Relaxed structures: Nb(110) on LaAlO3(11−20) (rhombohedral perovskite structure)

The metal film is strained to fit the substrate, and the learned potential PET-MAD placed it. DFT then relaxed the substrate's upper half and the film's two nearest planes, with the rest of the film rigid.

The substrate's slab alone (16 Al, 16 La and 48 O atoms), relaxed in r2SCAN+rVV10:
80
Lattice="-0.0136 5.3435 0 -15.1275 0 0 0 0 30.0879" pbc="T T F"
O -11.37 1.671 5.5
O -3.806 1.671 5.5
O -15.117 3.668 5.5
O -7.553 3.668 5.5
La -9.462 2.67 6.418
La -1.898 2.67 6.418
O -9.469 5.341 6.412
O -1.905 5.341 6.412
La -13.243 2.669 6.457
La -5.68 2.669 6.457
O -13.251 5.342 6.539
O -5.687 5.342 6.539
Al -11.328 0.216 6.594
Al -3.764 0.216 6.594
Al -7.596 5.124 6.594
Al -0.032 5.124 6.594
O -7.62 1.429 7.616
O -0.057 1.429 7.616
O -11.304 3.911 7.615
O -3.74 3.911 7.615
O -11.282 1.197 8.091
O -3.719 1.197 8.091
O -7.641 4.144 8.091
O -0.078 4.144 8.091
O -13.244 2.671 9.063
O -5.68 2.671 9.063
Al -15.122 2.665 9.187
Al -11.365 2.677 9.187
Al -7.558 2.665 9.187
Al -3.802 2.677 9.187
La -13.25 5.342 9.209
La -9.468 5.342 9.22
La -5.687 5.342 9.209
La -1.904 5.342 9.22
O -9.462 2.671 9.293
O -1.898 2.671 9.293
O -15.025 1.261 10.464
O -7.461 1.261 10.464
O -11.462 4.082 10.464
O -3.898 4.082 10.464
O -11.455 1.411 10.614
O -3.891 1.411 10.614
O -15.032 3.933 10.614
O -7.468 3.933 10.614
O -9.469 5.343 11.786
O -1.905 5.343 11.786
Al -11.359 0.005 11.891
Al -3.795 0.005 11.891
La -13.243 2.671 11.869
La -9.462 2.671 11.858
La -5.68 2.671 11.869
La -1.899 2.671 11.858
Al -15.129 5.337 11.891
Al -7.565 5.337 11.891
O -13.237 0 12.015
O -5.673 0 12.015
O -7.634 1.473 12.986
O -0.071 1.473 12.986
O -11.29 3.869 12.986
O -3.726 3.869 12.986
O -11.297 1.239 13.462
O -3.733 1.239 13.462
O -7.626 4.102 13.462
O -0.062 4.102 13.462
Al -7.589 2.452 14.483
Al -0.025 2.452 14.483
O -13.244 2.67 14.538
O -5.68 2.67 14.538
Al -11.335 2.888 14.483
Al -3.771 2.888 14.483
La -13.251 5.342 14.621
La -5.687 5.342 14.621
O -9.462 2.671 14.664
O -1.898 2.671 14.664
La -9.469 5.341 14.659
La -1.905 5.341 14.659
O -15.111 0.997 15.577
O -7.547 0.997 15.577
O -11.377 4.343 15.577
O -3.814 4.343 15.577

The strained film alone (44 Nb atoms), relaxed in r2SCAN+rVV10:
44
Lattice="-0.0136 5.3435 0 -15.1275 0 0 0 0 30.0879" pbc="T T F"
Nb -1.97 0.014 17.626
Nb -14.348 0.5 17.626
Nb -11.599 0.986 17.626
Nb -8.849 1.471 17.626
Nb -6.1 1.957 17.626
Nb -3.351 2.443 17.626
Nb -0.602 2.929 17.626
Nb -12.98 3.415 17.626
Nb -10.231 3.9 17.626
Nb -7.482 4.386 17.626
Nb -4.732 4.872 17.626
Nb -9.534 0.014 19.951
Nb -6.784 0.5 19.951
Nb -4.035 0.985 19.951
Nb -1.286 1.471 19.951
Nb -13.664 1.957 19.951
Nb -10.915 2.443 19.951
Nb -8.166 2.928 19.951
Nb -5.417 3.414 19.951
Nb -2.667 3.9 19.951
Nb -15.046 4.386 19.951
Nb -12.297 4.872 19.951
Nb -1.97 0.013 22.349
Nb -14.348 0.498 22.349
Nb -11.599 0.984 22.349
Nb -8.849 1.47 22.349
Nb -6.1 1.956 22.349
Nb -3.351 2.442 22.349
Nb -0.602 2.927 22.349
Nb -12.98 3.413 22.349
Nb -10.231 3.899 22.349
Nb -7.482 4.385 22.349
Nb -4.732 4.87 22.349
Nb -9.533 0.013 24.679
Nb -6.784 0.498 24.679
Nb -4.035 0.984 24.679
Nb -1.286 1.47 24.679
Nb -13.664 1.956 24.679
Nb -10.915 2.442 24.679
Nb -8.166 2.927 24.679
Nb -5.416 3.413 24.679
Nb -2.667 3.899 24.679
Nb -15.045 4.385 24.679
Nb -12.296 4.87 24.679
